Relaxed structures from a DFT study of a free-standing (110) film of 16 cation layers cut from monoclinic (P21/c) HfO2; bare

They can include metastable forms, forms that only their symmetry keeps from distorting, and reference structures, such as a clean host or a free molecule. Many lattices were held, and may come from another functional. Learned potentials proposed many of the starting structures, and made any amorphous part.

A film (32 Hf and 64 O atoms), relaxed in r2SCAN+rVV10:
96
Lattice="5.2489 0 0 -0.8223 7.2154 0 0 0 41.4" pbc="T T F"
O 3.263 2.108 7.021
O 0.513 1.992 7.089
O 2.098 6.394 7.156
Hf 4.597 3.673 7.404
O -0.57 5.744 7.402
Hf 4.471 0.374 7.533
O 1.028 4.004 8.482
Hf 1.954 2.184 8.647
Hf 1.107 6.022 8.809
O 0.671 0.483 9.127
O 3.636 3.505 9.064
O 3.319 0.564 9.24
O 2.319 5.582 10.543
O -0.31 5.484 10.631
O 1.916 2.655 10.712
Hf 4.574 0.034 10.876
Hf 3.643 3.858 11.079
O 4.538 2.04 11.339
O 1.072 0.322 12.018
Hf 1.095 5.716 12.321
Hf 1.04 2.305 12.513
O 2.875 6.862 12.655
O 2.429 4.016 12.813
O -0.192 4.069 12.762
O 2.323 1.844 14.163
O 4.945 1.77 14.227
O 1.047 6.196 14.323
Hf 3.729 3.543 14.455
Hf 3.647 0.128 14.643
O 3.67 5.516 14.99
O 0.255 3.82 15.599
Hf 1.098 1.993 15.943
Hf 0.203 5.793 16.137
O 2.881 3.131 16.262
O 2.427 0.286 16.416
O 5.051 0.35 16.356
O 1.496 5.332 17.771
O 4.12 5.264 17.835
O 1.039 2.482 17.93
Hf 2.9 7.039 18.05
Hf 2.824 3.621 18.245
O 3.662 1.791 18.602
O 0.258 0.1 19.194
Hf 0.274 5.487 19.551
Hf 0.2 2.068 19.745
O 2.061 6.622 19.865
O 1.603 3.777 20.024
O 4.228 3.843 19.96
O 4.12 1.541 21.44
O 1.495 1.607 21.376
O 0.215 5.977 21.535
Hf 2.898 3.316 21.655
Hf 2.002 7.113 21.849
O 2.84 5.283 22.206
O 4.684 3.593 22.799
Hf 0.274 1.763 23.155
Hf -0.624 5.56 23.35
O 2.059 2.901 23.47
O 1.602 0.052 23.629
O 4.227 0.119 23.566
O 3.296 5.033 25.044
O 0.671 5.098 24.984
O 0.217 2.252 25.138
Hf 2.073 6.806 25.263
Hf 2.001 3.39 25.458
O 2.843 1.563 25.801
O 3.856 7.083 26.409
Hf -0.548 5.254 26.757
Hf 4.618 1.84 26.945
O 1.229 6.401 27.077
O 0.775 3.539 27.237
O 3.403 3.613 27.173
O 3.29 1.313 28.637
O 0.669 1.366 28.587
O -0.6 5.736 28.745
Hf 2.058 3.077 28.887
Hf 1.18 6.881 29.079
O 2.025 5.06 29.382
O 3.808 3.342 30.061
Hf 4.703 1.524 30.321
Hf 3.772 5.348 30.524
O 1.181 2.727 30.688
O 2.584 7.114 30.769
O -0.045 7.015 30.857
O -0.223 4.817 32.16
O 4.708 1.877 32.336
O 2.425 4.899 32.272
Hf 1.167 6.574 32.591
Hf 1.142 3.196 32.753
O 2.067 1.377 32.919
Hf 3.874 5.007 33.866
Hf 3.747 1.708 33.995
O 2.844 6.852 33.999
O 0.176 6.202 34.243
O 2.582 3.389 34.31
O -0.167 3.273 34.379
